Relaxed structures: P4/mmm TiAlN2(001) [rock salt (100)] on Fm-3m Cu(100)

4 cells of TiAlN2(001) on 5 of Cu(100), with [010] along [01-3]; the film is strained by −3.5% and −3.5% in the plane and +3.2% along its normal. The learned potential PET-MAD placed the film on the substrate, for up to three pairs of terminations. DFT then relaxed up to 6 Å on each side of the interface, with the rest of the substrate held and the rest of the film rigid, and the same atoms of each slab alone.

The interface (12 Al, 35 Cu, 24 N and 12 Ti atoms), relaxed in r2SCAN+rVV10:
83
Lattice="2.5239 5.0479 0 -5.0479 2.5239 0 0 0 38.4" pbc="T T F"
Cu -2.524 2.523 7.292
Cu 0 2.523 7.292
Cu -2.524 5.047 7.292
Cu 0 5.047 7.292
Cu -2.524 7.57 7.292
Cu -1.263 1.261 9.01
Cu -3.787 3.784 9.01
Cu -1.263 3.784 9.01
Cu 1.261 3.784 9.01
Cu -1.263 6.308 9.01
Cu 0.001 0.001 10.787
Cu -2.523 2.525 10.787
Cu 0.001 2.525 10.787
Cu -2.523 5.049 10.787
Cu 0.001 5.049 10.787
Cu -1.262 1.262 12.541
Cu -3.786 3.786 12.541
Cu -1.262 3.786 12.541
Cu 1.262 3.786 12.541
Cu -1.262 6.31 12.541
Cu -2.517 2.523 14.316
Cu -0.007 2.525 14.315
Cu 0 5.048 14.298
Cu -2.523 5.055 14.316
Cu -2.525 7.565 14.315
Cu -3.786 3.786 16.035
Cu -1.274 1.242 16.076
Cu -1.249 3.806 16.076
Cu 1.244 3.798 16.078
Cu -1.243 6.298 16.078
Cu -5.016 2.51 17.811
Cu -0.015 2.493 17.806
Cu -2.508 2.556 17.805
Cu -2.554 5.062 17.811
Cu 0.001 5.049 17.989
Ti -3.188 1.906 20.148
Ti 0.676 3.156 20.146
Ti -0.62 0.675 20.161
Ti -1.892 4.387 20.162
N -1.256 2.531 20.638
N 0.006 5.055 20.565
N -2.518 6.317 20.64
N -3.78 3.793 20.674
Al 0.006 5.055 22.535
Al -1.256 2.531 22.564
Al -3.78 3.793 22.582
Al -2.518 6.317 22.565
N -0.632 0.633 22.774
N -3.144 1.894 22.777
N 0.632 3.169 22.777
N -1.88 4.429 22.774
Ti -0.628 0.637 24.85
Ti -3.148 1.897 24.849
Ti 0.636 3.166 24.849
Ti -1.883 4.425 24.849
N -1.256 2.531 24.972
N -3.78 3.793 24.957
N 0.006 5.055 24.986
N -2.518 6.317 24.972
N -0.625 0.638 27.07
N -3.149 1.9 27.07
Al -1.256 2.531 27.07
N 0.637 3.162 27.07
Al -3.78 3.793 27.07
N -1.887 4.424 27.07
Al 0.006 5.055 27.07
Al -2.518 6.317 27.07
Ti -0.623 0.637 29.215
Ti -3.147 1.899 29.215
N -1.255 2.53 29.214
Ti 0.639 3.161 29.215
N -3.779 3.792 29.214
Ti -1.885 4.423 29.215
N 0.007 5.054 29.214
N -2.517 6.316 29.214
N -0.628 0.64 31.435
N -3.152 1.902 31.435
Al -1.256 2.534 31.352
N 0.634 3.164 31.435
Al -3.78 3.796 31.352
N -1.89 4.426 31.435
Al 0.006 5.058 31.352
Al -2.518 6.32 31.352

The strained slab of P4/mmm TiAlN2(001) [rock salt (100)] alone (12 Al, 24 N and 12 Ti atoms), relaxed in r2SCAN+rVV10:
48
Lattice="2.5239 5.0479 0 -5.0479 2.5239 0 0 0 24" pbc="T T F"
N -1.254 2.532 6.608
N -3.778 3.794 6.606
N 0.008 5.056 6.605
N -2.516 6.318 6.608
Ti -0.623 0.639 6.678
Ti -3.147 1.901 6.678
Ti 0.639 3.163 6.678
Ti -1.885 4.425 6.678
N -0.623 0.639 8.747
N -3.147 1.901 8.747
N 0.639 3.164 8.747
N -1.885 4.425 8.747
Al -1.254 2.533 8.765
Al -3.778 3.795 8.766
Al 0.008 5.057 8.767
Al -2.516 6.318 8.765
Ti -0.622 0.639 10.897
Ti -3.146 1.901 10.897
N -1.253 2.532 10.883
Ti 0.64 3.163 10.897
N -3.777 3.794 10.883
Ti -1.884 4.425 10.897
N 0.009 5.056 10.883
N -2.515 6.318 10.883
N -0.622 0.638 13.032
N -3.146 1.9 13.032
Al -1.253 2.531 13.032
N 0.64 3.162 13.032
Al -3.777 3.793 13.032
N -1.884 4.424 13.032
Al 0.009 5.055 13.032
Al -2.515 6.317 13.032
Ti -0.621 0.638 15.176
Ti -3.145 1.9 15.176
N -1.252 2.531 15.176
Ti 0.641 3.162 15.176
N -3.776 3.793 15.176
Ti -1.883 4.423 15.176
N 0.01 5.055 15.176
N -2.514 6.316 15.176
Al -1.253 2.534 17.313
Al -3.777 3.796 17.313
Al 0.009 5.058 17.313
Al -2.515 6.32 17.313
N -0.625 0.64 17.396
N -3.149 1.902 17.396
N 0.637 3.164 17.396
N -1.887 4.426 17.396

The interface (12 Al, 35 Cu, 24 N and 12 Ti atoms), relaxed in r2SCAN+rVV10:
83
Lattice="2.5239 5.0479 0 -5.0479 2.5239 0 0 0 38.4" pbc="T T F"
Cu -2.524 2.523 7.3
Cu 0 2.523 7.3
Cu -2.524 5.047 7.3
Cu 0 5.047 7.3
Cu -2.524 7.57 7.3
Cu -1.263 1.261 9.018
Cu -3.787 3.784 9.018
Cu -1.263 3.784 9.018
Cu 1.261 3.784 9.018
Cu -1.263 6.308 9.018
Cu 0.001 0.001 10.796
Cu -2.523 2.525 10.796
Cu 0.001 2.525 10.796
Cu -2.523 5.049 10.796
Cu 0.001 5.049 10.796
Cu -1.262 1.262 12.55
Cu -3.786 3.786 12.55
Cu -1.262 3.786 12.55
Cu 1.262 3.786 12.55
Cu -1.262 6.31 12.55
Cu -0.002 0.011 14.325
Cu -2.535 2.521 14.324
Cu 0.01 2.526 14.325
Cu -2.521 5.037 14.324
Cu -0.001 5.047 14.334
Cu -1.251 1.278 16.079
Cu -3.785 3.785 16.123
Cu -1.276 3.769 16.082
Cu 1.278 3.773 16.078
Cu -1.278 6.322 16.082
Cu 0 5.046 17.735
Cu -2.52 2.508 17.893
Cu -0.004 2.537 17.883
Cu 2.508 5.044 17.884
Cu -2.511 5.053 17.892
Al -3.78 3.826 20.02
Al -1.249 2.573 20.173
Al 0.015 5.096 20.169
Al -2.515 6.35 20.173
N -0.618 0.669 20.598
N -3.137 1.939 20.593
N 0.635 3.199 20.599
N -1.882 4.469 20.595
Ti -0.613 0.676 22.591
Ti -3.144 1.945 22.59
Ti 0.642 3.193 22.591
Ti -1.889 4.462 22.59
N -1.251 2.569 22.84
N -2.512 6.354 22.839
N -3.774 3.83 22.891
N 0.011 5.093 22.866
Al -1.251 2.569 24.859
Al -3.775 3.831 24.869
Al 0.011 5.093 24.861
Al -2.512 6.355 24.859
N -0.621 0.675 24.961
N -3.143 1.937 24.961
N 0.642 3.201 24.961
N -1.88 4.462 24.961
Ti -0.62 0.676 27.091
Ti -3.143 1.938 27.091
N -1.251 2.569 27.091
Ti 0.642 3.2 27.091
N -3.775 3.831 27.091
Ti -1.882 4.462 27.091
N 0.011 5.093 27.091
N -2.512 6.355 27.091
N -0.621 0.677 29.222
N -3.145 1.939 29.222
Al -1.25 2.57 29.218
N 0.641 3.201 29.222
Al -3.774 3.832 29.218
N -1.883 4.463 29.222
Al 0.012 5.094 29.218
Al -2.512 6.356 29.218
Ti -0.62 0.677 31.273
Ti -3.144 1.939 31.273
Ti 0.642 3.201 31.273
Ti -1.882 4.463 31.273
N -1.251 2.57 31.374
N -3.775 3.832 31.374
N 0.011 5.094 31.374
N -2.513 6.356 31.374

The strained slab of P4/mmm TiAlN2(001) [rock salt (100)] alone (12 Al, 24 N and 12 Ti atoms), relaxed in r2SCAN+rVV10:
48
Lattice="2.5239 5.0479 0 -5.0479 2.5239 0 0 0 24" pbc="T T F"
N -0.621 0.671 6.6
N -3.146 1.933 6.6
N 0.64 3.195 6.6
N -1.883 4.457 6.6
Al -1.252 2.564 6.701
Al -3.776 3.826 6.701
Al 0.01 5.088 6.701
Al -2.514 6.35 6.701
Ti -0.621 0.671 8.817
Ti -3.145 1.933 8.817
N -1.252 2.564 8.805
Ti 0.641 3.195 8.817
N -3.776 3.826 8.805
Ti -1.883 4.457 8.817
N 0.01 5.088 8.805
N -2.514 6.35 8.805
N -0.621 0.67 10.968
N -3.145 1.932 10.968
Al -1.252 2.563 10.959
N 0.641 3.194 10.968
Al -3.776 3.825 10.959
N -1.883 4.456 10.968
Al 0.01 5.087 10.959
Al -2.514 6.349 10.959
Ti -0.621 0.67 13.107
Ti -3.145 1.932 13.107
N -1.252 2.563 13.107
Ti 0.641 3.194 13.107
N -3.776 3.825 13.107
Ti -1.883 4.456 13.107
N 0.01 5.087 13.107
N -2.514 6.349 13.107
N -0.622 0.671 15.237
N -3.146 1.933 15.237
Al -1.252 2.564 15.233
N 0.64 3.195 15.237
Al -3.775 3.826 15.233
N -1.884 4.457 15.237
Al 0.011 5.088 15.233
Al -2.514 6.35 15.233
Ti -0.622 0.671 17.288
Ti -3.145 1.933 17.288
Ti 0.64 3.195 17.288
Ti -1.883 4.457 17.288
N -1.252 2.564 17.389
N -3.776 3.826 17.389
N 0.01 5.088 17.389
N -2.514 6.35 17.389
